Relaxed crystal structures

C (R-3m), relaxed in HSE06+D3:
{"group": "R-3m", "cell": {"a": 9.119, "c": 24.592}, "sites": [["C", "18h", 0.1075, 0.8925, 0.1431], ["C", "18h", 0.1432, 0.8568, 0.0937], ["C", "36i", 0.002, 0.1567, 0.3733], ["C", "36i", 0.0162, 0.2912, 0.5942], ["C", "36i", 0.0333, 0.2391, 0.8221], ["C", "36i", 0.0588, 0.4522, 0.897]]}

SiC (P63mc), relaxed in HSE06+D3:
{"group": "P6_3mc", "cell": {"a": 3.051, "c": 14.964}, "sites": [["Si", "2a", 0, 0, 0], ["Si", "2b", "1/3", "2/3", 0.1667], ["Si", "2b", "1/3", "2/3", 0.8332], ["C", "2a", 0, 0, 0.1254], ["C", "2b", "1/3", "2/3", 0.2917], ["C", "2b", "1/3", "2/3", 0.9582]]}

MgAl2C2 (P-3m1), relaxed in HSE06+D3:
{"group": "P-3m1", "cell": {"a": 3.337, "c": 5.667}, "sites": [["Mg", "1a", 0, 0, 0], ["Al", "2d", "1/3", "2/3", 0.6505], ["C", "2d", "1/3", "2/3", 0.2677]]}

SiC (R3m), relaxed in HSE06+D3:
{"group": "R3m", "cell": {"a": 3.05, "c": 22.473}, "sites": [["Si", "3a", 0, 0, 0], ["Si", "3a", 0, 0, 0.2222], ["Si", "3a", 0, 0, 0.4445], ["C", "3a", 0, 0, 0.0835], ["C", "3a", 0, 0, 0.3056], ["C", "3a", 0, 0, 0.5281]]}

GeSi11C12 (R3m), relaxed in HSE06+D3:
{"group": "R3m", "cell": {"a": 6.124, "c": 22.561}, "sites": [["Ge", "3a", 0, 0, 0.0001], ["Si", "9b", 0.5005, 0.4995, 0], ["Si", "3a", 0, 0, 0.2225], ["Si", "9b", 0.4992, 0.5008, 0.222], ["Si", "3a", 0, 0, 0.4441], ["Si", "9b", 0.4994, 0.5006, 0.4453], ["C", "3a", 0, 0, 0.0866], ["C", "9b", 0.5002, 0.4998, 0.0835], ["C", "3a", 0, 0, 0.3059], ["C", "9b", 0.4953, 0.5047, 0.3047], ["C", "3a", 0, 0, 0.5272], ["C", "9b", 0.4996, 0.5004, 0.5286]]}

SiC (P63mc), relaxed in HSE06+D3:
{"group": "P6_3mc", "cell": {"a": 3.049, "c": 4.998}, "sites": [["Si", "2b", "1/3", "2/3", 0], ["C", "2b", "1/3", "2/3", 0.3761]]}

TiSi35C36 (P3m1), relaxed in HSE06+D3:
{"group": "P3m1", "cell": {"a": 9.173, "c": 10.006}, "sites": [["Ti", "1a", 0, 0, -0.0052], ["Si", "1b", "1/3", "2/3", -0.0002], ["Si", "1c", "2/3", "1/3", -0.0002], ["Si", "6e", 0.3349, -0.0002, 0.0001], ["Si", "1a", 0, 0, 0.5001], ["Si", "1b", "1/3", "2/3", 0.5002], ["Si", "1c", "2/3", "1/3", 0.4998], ["Si", "6e", 0.3339, 0.0002, 0.4997], ["Si", "3d", 0.1115, 0.8885, 0.2508], ["Si", "3d", 0.4444, 0.5556, 0.2501], ["Si", "3d", 0.7777, 0.2223, 0.2498], ["Si", "3d", 0.1125, 0.8875, 0.7484], ["Si", "3d", 0.4446, 0.5554, 0.7502], ["Si", "3d", 0.7777, 0.2223, 0.7498], ["C", "1a", 0, 0, 0.1949], ["C", "1b", "1/3", "2/3", 0.188], ["C", "1c", "2/3", "1/3", 0.1879], ["C", "6e", 0.3335, -0.0001, 0.1883], ["C", "1a", 0, 0, 0.6901], ["C", "1b", "1/3", "2/3", 0.6884], ["C", "1c", "2/3", "1/3", 0.688], ["C", "6e", 0.3343, 0.0006, 0.6873], ["C", "3d", 0.1115, 0.8885, 0.4391], ["C", "3d", 0.4443, 0.5557, 0.438], ["C", "3d", 0.7777, 0.2223, 0.4377], ["C", "3d", 0.1183, 0.8817, 0.934], ["C", "3d", 0.4446, 0.5554, 0.9382], ["C", "3d", 0.7778, 0.2222, 0.9381]]}

SiC (P3m1), relaxed in HSE06+D3:
{"group": "P3m1", "cell": {"a": 3.05, "c": 24.973}, "sites": [["Si", "1a", 0, 0, 0], ["Si", "1b", "1/3", "2/3", 0.0999], ["Si", "1c", "2/3", "1/3", 0.1998], ["Si", "1b", "1/3", "2/3", 0.2997], ["Si", "1a", 0, 0, 0.3996], ["Si", "1b", "1/3", "2/3", 0.4997], ["Si", "1a", 0, 0, 0.5998], ["Si", "1b", "1/3", "2/3", 0.6998], ["Si", "1a", 0, 0, 0.7999], ["Si", "1b", "1/3", "2/3", 0.8999], ["C", "1a", 0, 0, 0.0752], ["C", "1b", "1/3", "2/3", 0.1749], ["C", "1c", "2/3", "1/3", 0.2751], ["C", "1b", "1/3", "2/3", 0.3747], ["C", "1a", 0, 0, 0.4749], ["C", "1b", "1/3", "2/3", 0.5749], ["C", "1a", 0, 0, 0.675], ["C", "1b", "1/3", "2/3", 0.775], ["C", "1a", 0, 0, 0.8751], ["C", "1b", "1/3", "2/3", 0.9751]]}

SiC (P3m1), relaxed in HSE06+D3:
{"group": "P3m1", "cell": {"a": 3.05, "c": 44.933}, "sites": [["Si", "1a", 0, 0, 0], ["Si", "1b", "1/3", "2/3", 0.0555], ["Si", "1c", "2/3", "1/3", 0.1111], ["Si", "1b", "1/3", "2/3", 0.1665], ["Si", "1a", 0, 0, 0.2221], ["Si", "1b", "1/3", "2/3", 0.2776], ["Si", "1c", "2/3", "1/3", 0.3331], ["Si", "1b", "1/3", "2/3", 0.3886], ["Si", "1a", 0, 0, 0.4442], ["Si", "1b", "1/3", "2/3", 0.4997], ["Si", "1c", "2/3", "1/3", 0.5552], ["Si", "1b", "1/3", "2/3", 0.6107], ["Si", "1a", 0, 0, 0.6663], ["Si", "1b", "1/3", "2/3", 0.7219], ["Si", "1a", 0, 0, 0.7775], ["Si", "1b", "1/3", "2/3", 0.8332], ["Si", "1a", 0, 0, 0.8888], ["Si", "1b", "1/3", "2/3", 0.9444], ["C", "1a", 0, 0, 0.0418], ["C", "1b", "1/3", "2/3", 0.0972], ["C", "1c", "2/3", "1/3", 0.1528], ["C", "1b", "1/3", "2/3", 0.2082], ["C", "1a", 0, 0, 0.2639], ["C", "1b", "1/3", "2/3", 0.3193], ["C", "1c", "2/3", "1/3", 0.3749], ["C", "1b", "1/3", "2/3", 0.4303], ["C", "1a", 0, 0, 0.486], ["C", "1b", "1/3", "2/3", 0.5414], ["C", "1c", "2/3", "1/3", 0.597], ["C", "1b", "1/3", "2/3", 0.6524], ["C", "1a", 0, 0, 0.7081], ["C", "1b", "1/3", "2/3", 0.7637], ["C", "1a", 0, 0, 0.8193], ["C", "1b", "1/3", "2/3", 0.8749], ["C", "1a", 0, 0, 0.9305], ["C", "1b", "1/3", "2/3", 0.9862]]}

GeSi15C16 (P3m1), relaxed in HSE06+D3:
{"group": "P3m1", "cell": {"a": 3.058, "c": 40.116}, "sites": [["Ge", "1a", 0, 0, -0.0008], ["Si", "1b", "1/3", "2/3", 0.0636], ["Si", "1a", 0, 0, 0.1259], ["Si", "1b", "1/3", "2/3", 0.1881], ["Si", "1a", 0, 0, 0.2504], ["Si", "1b", "1/3", "2/3", 0.3126], ["Si", "1a", 0, 0, 0.3749], ["Si", "1b", "1/3", "2/3", 0.4371], ["Si", "1a", 0, 0, 0.4994], ["Si", "1b", "1/3", "2/3", 0.5617], ["Si", "1a", 0, 0, 0.6239], ["Si", "1b", "1/3", "2/3", 0.6862], ["Si", "1a", 0, 0, 0.7484], ["Si", "1b", "1/3", "2/3", 0.8107], ["Si", "1a", 0, 0, 0.8729], ["Si", "1b", "1/3", "2/3", 0.9351], ["C", "1a", 0, 0, 0.0484], ["C", "1b", "1/3", "2/3", 0.1105], ["C", "1a", 0, 0, 0.1727], ["C", "1b", "1/3", "2/3", 0.235], ["C", "1a", 0, 0, 0.2972], ["C", "1b", "1/3", "2/3", 0.3595], ["C", "1a", 0, 0, 0.4218], ["C", "1b", "1/3", "2/3", 0.484], ["C", "1a", 0, 0, 0.5463], ["C", "1b", "1/3", "2/3", 0.6085], ["C", "1a", 0, 0, 0.6708], ["C", "1b", "1/3", "2/3", 0.733], ["C", "1a", 0, 0, 0.7953], ["C", "1b", "1/3", "2/3", 0.8575], ["C", "1a", 0, 0, 0.9198], ["C", "1b", "1/3", "2/3", 0.9817]]}

SiC (R3m), relaxed in HSE06+D3:
{"group": "R3m", "cell": {"a": 3.049, "c": 74.933}, "sites": [["Si", "3a", 0, 0, 0], ["Si", "3a", 0, 0, 0.0667], ["Si", "3a", 0, 0, 0.1334], ["Si", "3a", 0, 0, 0.2001], ["Si", "3a", 0, 0, 0.2668], ["Si", "3a", 0, 0, 0.3667], ["Si", "3a", 0, 0, 0.4334], ["Si", "3a", 0, 0, 0.5001], ["Si", "3a", 0, 0, 0.5668], ["Si", "3a", 0, 0, 0.6334], ["C", "3a", 0, 0, 0.025], ["C", "3a", 0, 0, 0.0917], ["C", "3a", 0, 0, 0.1584], ["C", "3a", 0, 0, 0.2251], ["C", "3a", 0, 0, 0.2918], ["C", "3a", 0, 0, 0.3917], ["C", "3a", 0, 0, 0.4584], ["C", "3a", 0, 0, 0.5251], ["C", "3a", 0, 0, 0.5918], ["C", "3a", 0, 0, 0.6584]]}

GeSi17C18 (Pm), relaxed in HSE06+D3:
{"group": "Pm", "cell": {"a": 5.297, "b": 3.058, "c": 22.534, "beta": 90}, "sites": [["Ge", "1a", -0.0008, 0, 0.0004], ["Si", "1b", 0.5006, 0.5, -0.0003], ["Si", "1a", 0.3347, 0, 0.1122], ["Si", "1b", 0.8317, 0.5, 0.113], ["Si", "1a", 0.6664, 0, 0.2236], ["Si", "1b", 0.1667, 0.5, 0.2231], ["Si", "1a", 0.3331, 0, 0.3341], ["Si", "1b", 0.8334, 0.5, 0.3342], ["Si", "1a", 0.6666, 0, 0.4448], ["Si", "1b", 0.1666, 0.5, 0.4448], ["Si", "1a", 0, 0, 0.5555], ["Si", "1b", 0.5, 0.5, 0.5555], ["Si", "1a", 0.6668, 0, 0.6664], ["Si", "1b", 0.1665, 0.5, 0.6663], ["Si", "1a", 0.0003, 0, 0.7771], ["Si", "1b", 0.4998, 0.5, 0.7768], ["Si", "1a", 0.3347, 0, 0.8878], ["Si", "1b", 0.8321, 0.5, 0.8874], ["C", "1a", -0.0004, 0, 0.0871], ["C", "1b", 0.5, 0.5, 0.0838], ["C", "1a", 0.3342, 0, 0.1955], ["C", "1b", 0.8322, 0.5, 0.196], ["C", "1a", 0.6665, 0, 0.3068], ["C", "1b", 0.1667, 0.5, 0.3065], ["C", "1a", 0.3331, 0, 0.4175], ["C", "1b", 0.8334, 0.5, 0.4175], ["C", "1a", 0.6666, 0, 0.5279], ["C", "1b", 0.1667, 0.5, 0.5279], ["C", "1a", 0, 0, 0.6388], ["C", "1b", 0.5, 0.5, 0.6389], ["C", "1a", 0.6669, 0, 0.7497], ["C", "1b", 0.1664, 0.5, 0.7497], ["C", "1a", 0.0005, 0, 0.8604], ["C", "1b", 0.4996, 0.5, 0.8598], ["C", "1a", 0.3421, 0, 0.9713], ["C", "1b", 0.8244, 0.5, 0.9702]]}

GeSi17C18 (Cm), relaxed in HSE06+D3:
{"group": "Cm", "cell": {"a": 5.297, "b": 9.174, "c": 15.122, "beta": 96.71}, "sites": [["Ge", "2a", 0.0001, 0, 0], ["Si", "4b", -0.0001, 0.3333, -0.0005], ["Si", "2a", 0.7212, 0, 0.1679], ["Si", "4b", 0.7234, 0.3326, 0.1679], ["Si", "2a", 0.1112, 0, 0.3334], ["Si", "4b", 0.1115, 0.3333, 0.3341], ["Si", "2a", 0.4999, 0, 0.5], ["Si", "4b", 0.5002, 0.3334, 0.5], ["Si", "2a", 0.2218, 0, 0.6663], ["Si", "4b", 0.2223, 0.3335, 0.6663], ["Si", "2a", 0.6092, 0, 0.8322], ["Si", "4b", 0.6117, 0.3325, 0.8322], ["C", "2a", 0.0433, 0, 0.1299], ["C", "4b", 0.0418, 0.3333, 0.1253], ["C", "2a", 0.7634, 0, 0.293], ["C", "4b", 0.765, 0.3328, 0.293], ["C", "2a", 0.1528, 0, 0.4584], ["C", "4b", 0.153, 0.3334, 0.4588], ["C", "2a", 0.5414, 0, 0.6251], ["C", "4b", 0.5419, 0.3333, 0.6251], ["C", "2a", 0.2629, 0, 0.7914], ["C", "4b", 0.2644, 0.3338, 0.7913], ["C", "2a", 0.6412, 0, 0.9566], ["C", "4b", 0.6578, 0.3278, 0.9566]]}
